Relaxed structures: BiITe on BiOBr

In the stack, the two sheets are strained by up to about 3% to share a cell.

The stack (Bi35Br24I11O24Te11), relaxed in r2SCAN+rVV10:
105
Lattice="11.6098 0 0 0.4085 15.6437 0 0 0 27.0648" pbc="T T F"
Br 1.935 0 6.994
Br 5.805 0 6.994
Br 9.675 0 6.994
Br 2.037 3.911 6.994
Br 5.907 3.911 6.994
Br 9.776 3.911 6.994
Br 2.139 7.822 6.994
Br 6.01 7.822 6.994
Br 9.879 7.822 6.994
Br 2.241 11.733 6.994
Br 6.111 11.733 6.994
Br 9.982 11.733 6.994
Bi 0.05 1.955 8.59
Bi 3.921 1.955 8.59
Bi 7.792 1.955 8.589
Bi 0.153 5.866 8.589
Bi 4.023 5.867 8.59
Bi 7.893 5.866 8.589
Bi 0.255 9.778 8.589
Bi 4.126 9.777 8.589
Bi 7.995 9.778 8.589
Bi 4.228 13.688 8.59
Bi 8.098 13.688 8.59
Bi 11.966 13.689 8.589
O 3.87 0 9.846
O 7.738 0 9.845
O 3.973 3.91 9.843
O 7.84 3.911 9.844
O 11.71 3.909 9.842
O 4.075 7.823 9.84
O 7.946 7.823 9.843
O 11.813 7.822 9.843
O 0.307 11.733 9.845
O 4.176 11.735 9.844
O 8.048 11.734 9.844
O 0.408 15.642 9.844
O 1.986 1.954 9.855
O 5.856 1.956 9.857
O 9.724 1.955 9.855
O 2.087 5.866 9.851
O 5.96 5.866 9.855
O 9.827 5.866 9.856
O 2.19 9.779 9.854
O 6.063 9.779 9.853
O 9.931 9.777 9.857
O 2.292 13.688 9.857
O 6.163 13.69 9.856
O 10.033 13.687 9.856
Bi 1.935 -0.001 11.108
Bi 5.807 -0.001 11.11
Bi 9.674 -0.001 11.113
Bi 2.037 3.909 11.106
Bi 5.91 3.909 11.106
Bi 9.776 3.91 11.109
Bi 2.137 7.823 11.104
Bi 6.011 7.822 11.106
Bi 9.877 7.823 11.107
Bi 2.24 11.735 11.106
Bi 6.112 11.734 11.11
Bi 9.98 11.734 11.111
Br 11.646 1.946 12.691
Br 3.909 1.964 12.706
Br 7.788 1.952 12.715
Br 0.153 5.849 12.684
Br 4.016 5.878 12.67
Br 7.89 5.872 12.714
Br 0.265 9.767 12.711
Br 4.142 9.78 12.677
Br 8 9.79 12.706
Br 4.236 13.688 12.712
Br 8.102 13.692 12.709
Br 11.963 13.686 12.716
Te 5.264 1.134 16.275
Te 1.084 2.572 16.287
Te 8.5 3.982 16.272
Te 4.316 5.399 16.305
Te 11.735 6.843 16.295
Te 7.546 8.242 16.278
Te 3.355 9.672 16.299
Te 10.785 11.102 16.272
Te 6.602 12.51 16.268
Te 2.422 13.943 16.276
Te 9.851 15.364 16.261
Bi 0.309 0.165 17.981
Bi 7.737 1.587 17.979
Bi 3.554 3.009 17.996
Bi 10.974 4.431 17.989
Bi 6.796 5.854 17.99
Bi 2.606 7.279 18.001
Bi 10.03 8.701 17.987
Bi 5.851 10.122 17.987
Bi 1.659 11.547 17.987
Bi 9.088 12.966 17.976
Bi 4.905 14.389 17.982
I 2.788 0.62 20.061
I 10.217 2.049 20.06
I 6.035 3.465 20.064
I 1.846 4.887 20.063
I 9.274 6.316 20.061
I 5.088 7.733 20.063
I 0.899 9.159 20.061
I 8.323 10.585 20.059
I 4.139 12.001 20.059
I 11.563 13.429 20.058
I 7.382 14.847 20.06
